Relaxed crystal structures

Ag2TeI6 (C2), relaxed in r2SCAN:
{"group": "C2", "cell": {"a": 7.75, "b": 13.284, "c": 7.453, "beta": 111.36}, "sites": [["Te", "2a", 0, 0, 0], ["Ag", "4c", 0.5669, 0.1649, 0.2183], ["I", "4c", 0.764, -0.0098, 0.2367], ["I", "4c", 0.227, 0.1628, 0.2606], ["I", "4c", 0.2503, 0.8469, 0.2544]]}

Ag2TeI6 (C2/m), relaxed in r2SCAN:
{"group": "C2/m", "cell": {"a": 7.489, "b": 12.921, "c": 7.489, "beta": 109.13}, "sites": [["Ag", "4g", 0, 0.3334, 0], ["Te", "2a", 0, 0, 0], ["I", "4i", 0.2459, 0, 0.7588], ["I", "8j", 0.2401, 0.1626, 0.2459]]}

K4Ag2Te3 (Cmcm), relaxed in r2SCAN:
{"group": "Cmcm", "cell": {"a": 22.374, "b": 7.376, "c": 9.163}, "sites": [["K", "8e", 0.4191, 0, 0], ["K", "8e", 0.2276, 0, 0], ["Ag", "8g", 0.0831, -0.0415, 0.25], ["Te", "4c", 0, 0.2161, 0.25], ["Te", "8g", 0.1694, 0.7094, 0.25]]}

KAgTe (Cmme), relaxed in r2SCAN:
{"group": "Cmme", "cell": {"a": 8.361, "b": 10.491, "c": 5.341}, "sites": [["K", "4b", 0.25, 0, 0.5], ["Ag", "4e", 0.25, 0.25, 0], ["Te", "4g", 0, 0.25, 0.3017]]}

Ag2TeI4 (P42/mnm), relaxed in r2SCAN:
{"group": "P4_2/mnm", "cell": {"a": 6.317, "c": 15.019}, "sites": [["Te", "2a", 0, 0, 0], ["Ag", "4d", 0, 0.5, 0.25], ["I", "8j", 0.2476, 0.2476, 0.135]]}

Ag2TeI6 (Fdd2), relaxed in r2SCAN:
{"group": "Fdd2", "cell": {"a": 12.573, "b": 8.593, "c": 26.487}, "sites": [["Te", "8a", 0, 0, 0], ["Ag", "16b", 0.9272, 0.14, 0.1659], ["I", "16b", 0.236, -0.0059, 0.0053], ["I", "16b", 0.0115, 0.2511, 0.0767], ["I", "16b", 0.0184, 0.2446, 0.919]]}

Ag2TeI6 (Cc), relaxed in r2SCAN:
{"group": "Cc", "cell": {"a": 12.813, "b": 8.594, "c": 14.316, "beta": 115.28}, "sites": [["Ag", "4a", 0, 0.0878, 0], ["Ag", "4a", 0.162, 0.3442, 0.0265], ["Te", "4a", 0.2082, 0.1434, 0.3537], ["I", "4a", 0.1355, 0.4095, 0.2079], ["I", "4a", 0.1363, 0.0809, 0.6867], ["I", "4a", 0.2939, 0.3754, 0.5338], ["I", "4a", 0.3082, 0.1148, 0.0088], ["I", "4a", 0.4473, 0.1611, 0.3482], ["I", "4a", 0.4861, 0.3406, 0.8595]]}

Ag2TeI6 (C2), relaxed in r2SCAN:
{"group": "C2", "cell": {"a": 7.76, "b": 13.112, "c": 7.264, "beta": 94.13}, "sites": [["Te", "2a", 0, 0, 0], ["Ag", "4c", 0.842, 0.1717, 0.3862], ["I", "4c", 0.6856, 1.005, 0.2095], ["I", "4c", 0.1743, 0.1867, 0.23], ["I", "4c", 0.1604, 0.8598, 0.2609]]}

Ag2TeI6 (P-31m), relaxed in r2SCAN:
{"group": "P-31m", "cell": {"a": 7.394, "c": 6.888}, "sites": [["Te", "1a", 0, 0, 0], ["Ag", "2d", "1/3", "2/3", 0.5], ["I", "6k", 0.3348, 0, 0.2482]]}
